Relaxed crystal structures

Mg3CdO4 (Cmmm), relaxed in r2SCAN:
{"group": "Cmmm", "cell": {"a": 8.719, "b": 6.186, "c": 3.07}, "sites": [["Cd", "2a", 0, 0, 0], ["Mg", "2b", 0.5, 0, 0], ["Mg", "4f", 0.25, 0.25, 0.5], ["O", "4g", 0.2598, 0, 0], ["O", "4j", 0, 0.2718, 0.5]]}

Li3Cd2SbO6 (Fddd), relaxed in r2SCAN:
{"group": "Fddd", "origin": 2, "cell": {"a": 6.104, "b": 9.195, "c": 18.619}, "sites": [["Sb", "8a", 0.125, 0.125, 0.125], ["Li", "8b", 0.125, 0.625, 0.125], ["Li", "16g", 0.125, 0.125, 0.2945], ["Cd", "16g", 0.125, 0.625, 0.2872], ["O", "16f", 0.125, 0.3421, 0.125], ["O", "32h", 0.1107, 0.3729, 0.2998]]}

Li3Cd2NbO6 (Fddd), relaxed in r2SCAN:
{"group": "Fddd", "origin": 2, "cell": {"a": 6.076, "b": 9.193, "c": 18.554}, "sites": [["Nb", "8a", 0.125, 0.125, 0.125], ["Li", "8b", 0.125, 0.625, 0.125], ["Li", "16g", 0.125, 0.125, 0.2961], ["Cd", "16g", 0.125, 0.625, 0.2863], ["O", "16f", 0.125, 0.3442, 0.125], ["O", "32h", 0.1107, 0.3696, 0.2998]]}

Li3CdSbO5 (P-1), relaxed in r2SCAN:
{"group": "P-1", "cell": {"a": 5.336, "b": 5.439, "c": 8.132, "alpha": 96.57, "beta": 108.71, "gamma": 68.56}, "sites": [["Sb", "2i", 0.0882, 0.0064, 0.201], ["Cd", "2i", 0.2053, 0.4998, 0.4072], ["Li", "2i", 0.3334, -0.0193, 0.6333], ["Li", "2i", 0.3922, 0.4563, 0.8104], ["Li", "1c", 0, 0.5, 0], ["Li", "1d", 0.5, 0, 0], ["O", "2i", 0.2287, 0.776, 0.006], ["O", "2i", 0.4255, 0.7749, 0.3756], ["O", "2i", 0.9118, 0.2543, 0.3634], ["O", "2i", 0.309, 0.2216, 0.1925], ["O", "2i", 0.8609, 0.7889, 0.1976]]}

Li3Cd2SbO6 (C2/m), relaxed in r2SCAN:
{"group": "C2/m", "cell": {"a": 5.514, "b": 9.825, "c": 5.257, "beta": 109.29}, "sites": [["Sb", "2a", 0, 0, 0], ["Cd", "4g", 0, 0.3297, 0], ["Li", "2d", 0, 0.5, 0.5], ["Li", "4h", 0, 0.1375, 0.5], ["O", "4i", 0.7767, 0, 0.2335], ["O", "8j", 0.2186, 0.1432, 0.2408]]}

Li3Cd2SbO6 (C2/m), relaxed in r2SCAN:
{"group": "C2/m", "cell": {"a": 5.488, "b": 9.285, "c": 5.58, "beta": 113.38}, "sites": [["Sb", "2a", 0, 0, 0], ["Li", "4g", 0, 0.3437, 0], ["Li", "2d", 0, 0.5, 0.5], ["Cd", "4h", 0, 0.1743, 0.5], ["O", "4i", 0.7707, 0, 0.203], ["O", "8j", 0.236, 0.1502, 0.2376]]}

Li6MgCd3Sb2O12 (P2), relaxed in r2SCAN:
{"group": "P2", "cell": {"a": 5.473, "b": 9.172, "c": 5.484, "beta": 113.46}, "sites": [["Sb", "1a", 0, 0.003, 0], ["Sb", "1c", 0.5, 0.4915, 0], ["Li", "1a", 0, 0.337, 0], ["Li", "1a", 0, 0.6525, 0], ["Li", "1c", 0.5, 0.8495, 0], ["Li", "1c", 0.5, 0.1588, 0], ["Li", "1b", 0, 0.4927, 0.5], ["Li", "1d", 0.5, 0.0008, 0.5], ["Mg", "1b", 0, 0.1702, 0.5], ["Cd", "1b", 0, 0.8245, 0.5], ["Cd", "1d", 0.5, 0.6728, 0.5], ["Cd", "1d", 0.5, 0.3208, 0.5], ["O", "2e", 0.7746, 0.0083, 0.2138], ["O", "2e", 0.2695, 0.4952, 0.2025], ["O", "2e", 0.2177, 0.1514, 0.2583], ["O", "2e", 0.239, 0.8498, 0.233], ["O", "2e", 0.7393, 0.6435, 0.2411], ["O", "2e", 0.7415, 0.3364, 0.2405]]}

Li2CdGeO4 (Pmn21), relaxed in HSEsol:
{"group": "Pmn2_1", "cell": {"a": 6.588, "b": 5.418, "c": 5.093}, "sites": [["Li", "4b", 0.25, 0.3297, 0.99], ["Cd", "2a", 0.5, 0.8189, 0.9863], ["Ge", "2a", 0, 0.8144, -0.0038], ["O", "4b", 0.2136, 0.6655, 0.8692], ["O", "2a", 0, 0.1298, 0.9142], ["O", "2a", 0.5, 0.2019, 0.8391]]}

Na2CdGeO4 (Pc), relaxed in r2SCAN:
{"group": "Pn", "cell": {"a": 7.162, "b": 5.903, "c": 5.505, "beta": 90.29}, "sites": [["Ge", "2a", 0, 0.8199, 0], ["Cd", "2a", 0.2453, 0.3205, -0.0066], ["Na", "2a", 0.7542, 0.3189, 0.9907], ["Na", "2a", 0.499, 0.836, 0.9866], ["O", "2a", 0.0076, 0.1043, 0.9021], ["O", "2a", 0.2043, 0.6782, 0.9037], ["O", "2a", 0.7942, 0.6908, 0.8892], ["O", "2a", -0.0072, 0.8111, 0.3193]]}

Li2CdGeO4 (I-42m), relaxed in HSEsol:
{"group": "I-42m", "cell": {"a": 4.72, "c": 8.017}, "sites": [["Ge", "2a", 0, 0, 0], ["Cd", "2b", 0, 0, 0.5], ["Li", "4d", 0, 0.5, 0.25], ["O", "8i", 0.2126, 0.2126, 0.1278]]}

Li2CdGeO4 (I-42m), relaxed in r2SCAN:
{"group": "I-42m", "cell": {"a": 4.776, "c": 7.984}, "sites": [["Ge", "2a", 0, 0, 0], ["Cd", "2b", 0, 0, 0.5], ["Li", "4d", 0, 0.5, 0.25], ["O", "8i", 0.2117, 0.2117, 0.1292]]}

Li2CdGeO4 (P21), relaxed in HSEsol:
{"group": "P2_1", "cell": {"a": 5.575, "b": 5.103, "c": 6.527, "beta": 88.67}, "sites": [["Ge", "2a", 0.3299, 0, 0.7253], ["Cd", "2a", 0.809, 0.989, -0.009], ["Li", "2a", 0.8354, 0.995, 0.4981], ["Li", "2a", 0.3399, 0.9965, 0.2773], ["O", "2a", 0.1969, 0.9201, 0.971], ["O", "2a", 0.1674, 0.8793, 0.5255], ["O", "2a", 0.6219, 0.875, 0.7262], ["O", "2a", 0.3403, 0.343, 0.7283]]}

Li4Cd2SnGeO8 (Pm), relaxed in HSEsol:
{"group": "Pm", "cell": {"a": 5.133, "b": 6.728, "c": 5.509, "beta": 89.78}, "sites": [["Ge", "1a", 0, 0, 0.815], ["Sn", "1b", 0.502, 0.5, 0.1845], ["Cd", "1b", 0.9924, 0.5, 0.7996], ["Cd", "1a", 0.4922, 0, 0.1757], ["Li", "2c", 0.9984, 0.2412, 0.3304], ["Li", "2c", 0.4947, 0.2405, 0.6701], ["O", "2c", 0.8751, 0.2104, 0.6678], ["O", "1a", 0.9146, 0, 0.125], ["O", "1a", 0.3408, 0, 0.8046], ["O", "2c", 0.3698, 0.2671, 0.3476], ["O", "1b", 0.42, 0.5, 0.8391], ["O", "1b", 0.8822, 0.5, 0.1941]]}

Li4Cd2SnGeO8 (Pm), relaxed in r2SCAN:
{"group": "Pm", "cell": {"a": 5.176, "b": 6.791, "c": 5.535, "beta": 89.72}, "sites": [["Ge", "1a", 0, 0, 0.815], ["Sn", "1b", 0.502, 0.5, 0.1846], ["Cd", "1b", 0.9922, 0.5, 0.7976], ["Cd", "1a", 0.492, 0, 0.1769], ["Li", "2c", 0.9978, 0.241, 0.3299], ["Li", "2c", 0.4947, 0.2404, 0.6706], ["O", "2c", 0.8735, 0.2092, 0.6674], ["O", "1a", 0.9164, 0, 0.1264], ["O", "1a", 0.3404, 0, 0.8026], ["O", "2c", 0.368, 0.2678, 0.3487], ["O", "1b", 0.4219, 0.5, 0.8371], ["O", "1b", 0.8825, 0.5, 0.1965]]}

Li7MgCd4GaGe3O16 (P1), relaxed in r2SCAN:
{"group": "P1", "cell": {"a": 6.674, "b": 10.972, "c": 5.153, "alpha": 90.01, "beta": 90.06, "gamma": 90.16}, "sites": [["Mg", "1a", 0.2453, 0.1632, 0.9967], ["Li", "1a", 0.7406, 0.1665, 0.9973], ["Li", "1a", 0.2451, 0.3353, 0.4922], ["Li", "1a", 0.7508, 0.3335, 0.4924], ["Li", "1a", 0.2538, 0.6659, 0.991], ["Li", "1a", 0.7498, 0.6661, 0.9894], ["Li", "1a", 0.2579, 0.8353, 0.4878], ["Li", "1a", 0.7428, 0.8338, 0.4858], ["Cd", "1a", 0.5051, 0.4138, 0.9909], ["Cd", "1a", 0.505, 0.9086, 0.9905], ["Cd", "1a", 0.9824, 0.084, 0.4815], ["Cd", "1a", 0.0001, 0.5967, 0.4888], ["Ga", "1a", 0.4979, 0.0902, 0.4949], ["Ge", "1a", 0.4994, 0.5922, 0.4959], ["Ge", "1a", -0.003, 0.412, 1.0036], ["Ge", "1a", 0.0029, 0.9014, 0.9956], ["O", "1a", 0.2111, 0.3338, 0.8805], ["O", "1a", 0.7891, 0.335, 0.8726], ["O", "1a", 0.2155, 0.8308, 0.8663], ["O", "1a", 0.7902, 0.8312, 0.8626], ["O", "1a", 0.2676, 0.1681, 0.3744], ["O", "1a", 0.7148, 0.1729, 0.366], ["O", "1a", 0.2885, 0.6661, 0.3671], ["O", "1a", 0.7116, 0.6647, 0.365], ["O", "1a", 0.0047, 0.0612, 0.9174], ["O", "1a", 0.0026, 0.5672, 0.9162], ["O", "1a", 0.4965, 0.4344, 0.4196], ["O", "1a", 0.5009, 0.9266, 0.415], ["O", "1a", 0.4931, 0.102, 0.8554], ["O", "1a", 0.5012, 0.602, 0.8377], ["O", "1a", -0.0005, 0.4041, 0.3435], ["O", "1a", 0.0002, 0.8925, 0.3361]]}

Li7MgCd4AlGe3O16 (P1), relaxed in HSEsol:
{"group": "P1", "cell": {"a": 6.586, "b": 10.896, "c": 5.103, "alpha": 90.06, "beta": 90.09, "gamma": 90.14}, "sites": [["Mg", "1a", 0.249, 0.1614, 0.9966], ["Li", "1a", 0.7379, 0.1649, 0.9979], ["Li", "1a", 0.2481, 0.3324, 0.4909], ["Li", "1a", 0.7483, 0.3299, 0.4911], ["Li", "1a", 0.2537, 0.6663, 0.9912], ["Li", "1a", 0.7499, 0.6663, 0.9896], ["Li", "1a", 0.259, 0.8369, 0.4878], ["Li", "1a", 0.7414, 0.8355, 0.4857], ["Cd", "1a", 0.5051, 0.4143, 0.9897], ["Cd", "1a", 0.5054, 0.9109, 0.9924], ["Cd", "1a", 0.9828, 0.0856, 0.4804], ["Cd", "1a", 0.0001, 0.5938, 0.4888], ["Al", "1a", 0.4975, 0.0891, 0.4952], ["Ge", "1a", 0.4994, 0.5922, 0.4954], ["Ge", "1a", 0.9972, 0.41, 0.003], ["Ge", "1a", 0.0029, 0.902, 0.9957], ["O", "1a", 0.5005, 0.9326, 0.4134], ["O", "1a", 0.7076, 0.1678, 0.3697], ["O", "1a", 0.213, 0.3322, 0.8811], ["O", "1a", 0.0049, 0.0613, 0.9155], ["O", "1a", 0.7874, 0.3332, 0.8734], ["O", "1a", 0.2175, 0.8313, 0.8682], ["O", "1a", 0.7886, 0.8315, 0.8641], ["O", "1a", 0.2751, 0.1633, 0.3764], ["O", "1a", 0.2868, 0.6662, 0.3685], ["O", "1a", 0.7132, 0.6649, 0.3664], ["O", "1a", 0.0025, 0.5651, 0.9149], ["O", "1a", 0.4966, 0.4347, 0.4166], ["O", "1a", 0.4934, 0.1004, 0.841], ["O", "1a", 0.5012, 0.6008, 0.8381], ["O", "1a", 0.9998, 0.4019, 0.344], ["O", "1a", 0, 0.8948, 0.337]]}

Li7Cd5GaGe3O16 (P1), relaxed in r2SCAN:
{"group": "P1", "cell": {"a": 6.696, "b": 11.109, "c": 5.182, "alpha": 90.01, "beta": 90.15, "gamma": 90.08}, "sites": [["Cd", "1a", 0.2453, 0.1632, 0.992], ["Li", "1a", 0.7452, 0.1649, 0.9984], ["Li", "1a", 0.2419, 0.3391, 0.4942], ["Li", "1a", 0.7497, 0.3318, 0.4919], ["Li", "1a", 0.245, 0.6653, 0.9895], ["Li", "1a", 0.7407, 0.6644, 0.9895], ["Li", "1a", 0.2512, 0.8333, 0.4851], ["Li", "1a", 0.7352, 0.8306, 0.4845], ["Cd", "1a", 0.5091, 0.4187, 0.9924], ["Cd", "1a", 0.4998, 0.9015, 0.9889], ["Cd", "1a", 0.9751, 0.0775, 0.4782], ["Cd", "1a", -0.008, 0.5968, 0.4899], ["Ga", "1a", 0.5008, 0.0857, 0.4945], ["Ge", "1a", 0.4923, 0.5918, 0.4948], ["Ge", "1a", 0.9923, 0.4173, 0.0033], ["Ge", "1a", -0.0078, 0.8958, 0.9925], ["O", "1a", 0.4942, 0.9248, 0.4087], ["O", "1a", 0.7118, 0.1717, 0.3643], ["O", "1a", 0.212, 0.3516, 0.8727], ["O", "1a", 0.9789, 0.0524, 0.9114], ["O", "1a", 0.7892, 0.336, 0.8738], ["O", "1a", 0.2079, 0.8297, 0.8641], ["O", "1a", 0.7831, 0.8238, 0.8595], ["O", "1a", 0.2632, 0.1674, 0.417], ["O", "1a", 0.2807, 0.6641, 0.366], ["O", "1a", 0.7033, 0.6636, 0.3638], ["O", "1a", -0.0111, 0.5707, 0.9166], ["O", "1a", 0.4947, 0.4358, 0.4183], ["O", "1a", 0.5176, 0.0902, 0.8521], ["O", "1a", 0.493, 0.6031, 0.8346], ["O", "1a", 0.9959, 0.4064, 0.3409], ["O", "1a", -0.0074, 0.8888, 0.332]]}
